Relaxed surfaces of Hg9Y2Ge4F24 (P-1)

Miller indices refer to the conventional cell with roughly a = 5.2 Å, b = 5.2 Å, c = 26.9 Å, alpha = 91.8°, beta = 91.9°, gamma = 119.8°. A slab's termination, or an adsorbate's site, needn't be the most stable one. Unless it was free, the lattice is the bulk crystal's, which may come from another functional.

A (001) slab (48 F, 8 Ge, 18 Hg and 4 Y atoms), relaxed in r2SCAN+D4 with the first 58 atoms held:
78
Lattice="5.1914 0 0 -0.0106 8.9629 0 0 0 42.1279" pbc="T T F"
F 2.424 1.662 13.199
F 0.246 3.077 13.2
F 2.562 4.257 13.202
F 5.015 6.143 13.199
F 2.837 7.559 13.2
F 5.152 8.738 13.202
Ge 1.744 2.997 14.104
Ge 4.334 7.479 14.104
F 0.925 1.807 15.291
F 3.185 2.885 15.291
F 1.119 4.3 15.293
F 3.516 6.288 15.291
F 0.584 7.367 15.291
F 3.71 8.782 15.293
Y 4.342 1.508 16.541
Y 1.741 5.989 16.541
F 0.309 0.073 17.707
F 2.52 1.234 17.708
F 5.011 3.223 17.71
F 2.899 4.555 17.707
F 5.11 5.715 17.708
F 2.41 7.705 17.71
Ge 1.749 0.018 18.917
Ge 4.339 4.5 18.917
F 1.014 1.334 19.797
F 3.564 3.208 19.798
F 0.651 4.476 19.802
F 3.604 5.815 19.797
F 0.963 7.689 19.798
F 3.242 8.958 19.802
Hg 0 0 22.429
Hg 2.595 1.51 22.429
Hg 5.187 2.971 22.429
Hg 2.59 4.481 22.429
Hg -0.006 5.991 22.429
Hg 2.586 7.453 22.429
F 1.939 0.005 25.056
F 4.217 1.274 25.061
F 1.577 3.148 25.061
F 4.53 4.487 25.056
F 1.616 5.755 25.061
F 4.167 7.629 25.061
Ge 0.842 4.463 25.941
Ge 3.432 8.945 25.941
F 2.771 1.258 27.148
F 0.17 5.74 27.148
F 0.071 3.248 27.15
F 2.281 4.408 27.151
F 2.661 7.729 27.15
F 4.872 8.89 27.151
Y 3.439 2.974 28.317
Y 0.838 7.455 28.317
F 1.471 0.181 29.566
F 4.597 1.596 29.567
F 1.665 2.675 29.567
F 4.061 4.663 29.566
F 1.996 6.077 29.567
F 4.256 7.156 29.567
Hg 1.777 0.874 7.917
Hg 4.293 7.704 8.589
Hg 1.541 3.067 10.45
Hg 3.836 4.752 10.659
Hg 1.05 6.221 10.737
Hg 4.468 1.42 10.866
Hg 2.159 8.77 10.944
Ge 0.846 1.488 30.755
Ge 3.44 5.962 30.757
F 2.357 1.418 31.633
F 0.169 2.838 31.638
F 0.033 0.248 31.678
F 2.641 4.691 31.657
F 4.938 5.896 31.668
F 2.751 7.285 31.673
Hg 3.815 2.507 34.02
Hg 2.429 0.108 34.064
Hg 0.746 4.313 34.06
Hg 0.039 7.648 34.094
Hg 3.055 5.857 34.319

A (001) slab (24 F, 4 Ge, 9 Hg and 2 Y atoms), relaxed in r2SCAN+D4:
39
Lattice="5.1762 0 0 2.5782 4.4946 0 0 0 39.3977" pbc="T T F"
Hg 1.707 0.001 7.106
Hg 4.293 1.501 8.197
Hg 6.875 2.996 8.205
F 0.202 0.043 10.519
F 2.49 1.296 10.521
F 5.008 3.182 10.522
Ge 1.707 0.009 11.403
F 1.046 1.293 12.606
F 3.503 3.292 12.609
F 5.724 4.433 12.61
Y 6.872 3.004 13.8
F 4.923 0.21 15.024
F 2.843 1.602 15.027
F 5.084 2.707 15.027
Ge 4.284 1.504 16.219
F 3.488 0.233 17.119
F 5.784 1.447 17.118
F 3.585 2.828 17.125
Hg 0 0 19.699
Hg 2.57 1.49 19.702
Hg 5.184 3.005 19.695
F 4.169 1.667 22.273
F 1.971 3.047 22.28
F 4.266 4.262 22.279
Ge 3.47 2.99 23.179
F 2.67 1.788 24.371
F 4.911 2.893 24.371
F 2.831 4.284 24.373
Y 0.883 1.49 25.598
F 2.03 0.062 26.788
F 4.251 1.203 26.789
F 6.709 3.202 26.791
Ge 6.048 4.485 27.995
F 2.746 1.313 28.876
F 5.264 3.199 28.877
F 7.553 4.451 28.879
Hg 0.88 1.499 31.193
Hg 3.462 2.993 31.201
Hg 6.048 4.493 32.291
